Relaxed structures: Sr2CuO2At

One point defect at a time was put into Sr2CuO2At: At vacancy; Cu-on-At antisite. The perfect cell has 42 atoms. Its lattice was held, and the atoms relaxed.

Sr2CuO2At (R-3m), relaxed in HSE06:
{"group": "R-3m", "cell": {"a": 4.106, "c": 30.422}, "sites": [["At", "3b", 0, 0, 0.5], ["Cu", "3a", 0, 0, 0], ["O", "6c", 0, 0, 0.0592], ["Sr", "6c", 0, 0, 0.2537]]}

A neutral At vacancy in Sr2CuO2At (R-3m), 42-atom cell, spin-polarized, relaxed in r2SCAN:
{"group": "R-3", "cell": {"a": 10.923, "c": 30.06}, "sites": [["At", "18f", 0.0519, 0.8088, 0.6666], ["Cu", "3b", 0, 0, 0.5], ["Cu", "18f", 0.0466, 0.8083, 0.1669], ["O", "6c", 0, 0, 0.4404], ["O", "18f", 0.046, 0.8081, 0.2265], ["O", "18f", 0.0474, 0.8087, 0.1072], ["Sr", "6c", 0, 0, 0.246], ["Sr", "18f", 0.0468, 0.8112, 0.9129], ["Sr", "18f", 0.0488, 0.8101, 0.4209]]}

A neutral At vacancy in Sr2CuO2At (R-3m), 42-atom cell, spin-polarized, relaxed in PBEsol:
{"group": "R-3", "cell": {"a": 10.799, "c": 29.818}, "sites": [["At", "18f", 0.0518, 0.2431, 0.1667], ["Cu", "3a", 0, 0, 0], ["Cu", "18f", 0.047, 0.2381, 0.6667], ["O", "6c", 0, 0, 0.06], ["O", "18f", 0.0466, 0.2379, 0.7267], ["O", "18f", 0.0474, 0.2381, 0.6067], ["Sr", "6c", 0, 0, 0.2537], ["Sr", "18f", 0.0471, 0.2368, 0.4129], ["Sr", "18f", 0.0483, 0.2384, 0.9206]]}

A neutral At vacancy in Sr2CuO2At (R-3m), 42-atom cell, spin-polarized, relaxed in r2SCAN+rVV10:
{"group": "R-3", "cell": {"a": 10.869, "c": 29.839}, "sites": [["At", "18f", 0.0515, 0.809, 0.6666], ["Cu", "3b", 0, 0, 0.5], ["Cu", "18f", 0.0462, 0.808, 0.1669], ["O", "6c", 0, 0, 0.44], ["O", "18f", 0.0454, 0.8076, 0.2269], ["O", "18f", 0.0473, 0.8085, 0.1068], ["Sr", "6c", 0, 0, 0.2462], ["Sr", "18f", 0.0467, 0.8114, 0.9135], ["Sr", "18f", 0.049, 0.8103, 0.4207]]}

A neutral Cu-on-At antisite in Sr2CuO2At (R-3m), 42-atom cell, relaxed in r2SCAN:
{"group": "R-3", "cell": {"a": 10.923, "c": 30.06}, "sites": [["At", "18f", 0.0514, 0.8092, 0.6666], ["Cu", "3a", 0, 0, 0], ["Cu", "3b", 0, 0, 0.5], ["Cu", "18f", 0.0458, 0.8079, 0.1668], ["O", "6c", 0, 0, 0.4404], ["O", "18f", 0.0451, 0.8073, 0.2265], ["O", "18f", 0.0471, 0.8086, 0.1071], ["Sr", "6c", 0, 0, 0.2457], ["Sr", "18f", 0.0465, 0.8117, 0.9137], ["Sr", "18f", 0.0491, 0.8101, 0.4211]]}

A neutral Cu-on-At antisite in Sr2CuO2At (R-3m), 42-atom cell, relaxed in PBEsol:
{"group": "R-3", "cell": {"a": 10.799, "c": 29.818}, "sites": [["At", "18f", 0.0514, 0.2419, 0.1666], ["Cu", "3a", 0, 0, 0], ["Cu", "3b", 0, 0, 0.5], ["Cu", "18f", 0.0456, 0.2379, 0.6669], ["O", "6c", 0, 0, 0.0599], ["O", "18f", 0.0448, 0.2377, 0.7268], ["O", "18f", 0.0471, 0.2387, 0.6068], ["Sr", "6c", 0, 0, 0.2539], ["Sr", "18f", 0.0464, 0.2346, 0.4141], ["Sr", "18f", 0.0493, 0.239, 0.9207]]}

A neutral Cu-on-At antisite in Sr2CuO2At (R-3m), 42-atom cell, relaxed in r2SCAN+rVV10:
{"group": "R-3", "cell": {"a": 10.869, "c": 29.839}, "sites": [["At", "18f", 0.0512, 0.8093, 0.6666], ["Cu", "3a", 0, 0, 0], ["Cu", "3b", 0, 0, 0.5], ["Cu", "18f", 0.0456, 0.8077, 0.1668], ["O", "6c", 0, 0, 0.44], ["O", "18f", 0.0447, 0.8069, 0.2268], ["O", "18f", 0.047, 0.8084, 0.1068], ["Sr", "6c", 0, 0, 0.246], ["Sr", "18f", 0.0464, 0.8118, 0.9141], ["Sr", "18f", 0.0493, 0.8102, 0.4208]]}

A neutral Cu-on-At antisite in Sr2CuO2At (R-3m), 42-atom cell, relaxed in HSE06:
{"group": "R-3", "cell": {"a": 10.863, "c": 30.422}, "sites": [["At", "18f", 0.0514, 0.2423, 0.1666], ["Cu", "3a", 0, 0, 0], ["Cu", "3b", 0, 0, 0.5], ["Cu", "18f", 0.0463, 0.238, 0.6668], ["O", "6c", 0, 0, 0.0593], ["O", "18f", 0.0458, 0.2379, 0.7261], ["O", "18f", 0.0472, 0.2385, 0.6075], ["Sr", "6c", 0, 0, 0.2537], ["Sr", "18f", 0.0468, 0.2355, 0.4138], ["Sr", "18f", 0.0487, 0.2388, 0.9206]]}
